Relaxed crystal structures

Na4SnO4 (P-43m), relaxed in r2SCAN:
{"group": "P-43m", "cell": {"a": 5.046}, "sites": [["Sn", "1b", 0.5, 0.5, 0.5], ["Na", "1a", 0, 0, 0], ["Na", "3d", 0.5, 0, 0], ["O", "4e", 0.2714, 0.2714, 0.2714]]}

Na5GaO4 (P42mc), relaxed in r2SCAN:
{"group": "P4_2mc", "cell": {"a": 7.168, "c": 5.497}, "sites": [["Ga", "2c", 0, 0.5, 0], ["Na", "2a", 0, 0, 0.9103], ["Na", "8f", 0.3083, 0.2366, -0.0058], ["O", "4d", 0.2713, 0, 0.6852], ["O", "4e", 0.2132, 0.5, 0.8137]]}

Na4ZnO3 (P-1), relaxed in r2SCAN:
{"group": "P-1", "cell": {"a": 5.433, "b": 6.426, "c": 7.545, "alpha": 105.61, "beta": 90.12, "gamma": 64.76}, "sites": [["Zn", "2i", 0.8867, 0.1686, 0.1696], ["Na", "2i", 0.7145, 0.5715, 0.481], ["Na", "2i", 0.724, 0.5515, 1.0264], ["Na", "2i", 0.8876, 0.1983, 0.6645], ["Na", "2i", 0.5785, -0.1038, 0.8162], ["O", "2i", 0.1179, 0.1573, 0.9452], ["O", "2i", 0.5137, 0.4376, 0.2294], ["O", "2i", 0.0771, 0.1855, 0.3886]]}

Na4MgO3 (P-1), relaxed in r2SCAN:
{"group": "P-1", "cell": {"a": 5.462, "b": 6.132, "c": 7.588, "alpha": 101.59, "beta": 85.41, "gamma": 65.54}, "sites": [["Mg", "2i", 0.8904, 0.1916, 0.1623], ["Na", "2i", 0.709, 0.5723, 0.5097], ["Na", "2i", 0.7356, 0.5574, 0.9519], ["Na", "2i", 0.9161, 0.1869, 0.6534], ["Na", "2i", 0.4973, 0.0855, 0.7608], ["O", "2i", 0.0994, 0.1526, 0.9185], ["O", "2i", 0.5418, 0.5063, 0.24], ["O", "2i", 0.0833, 0.1921, 0.3729]]}

K2Na8O5 (I4/m), relaxed in r2SCAN:
{"group": "I4/m", "cell": {"a": 8.996, "c": 5.71}, "sites": [["K", "4d", 0, 0.5, 0.25], ["Na", "16i", 0.1938, 0.1011, 0.2492], ["O", "2a", 0, 0, 0], ["O", "8h", 0.3887, 0.2158, 0]]}
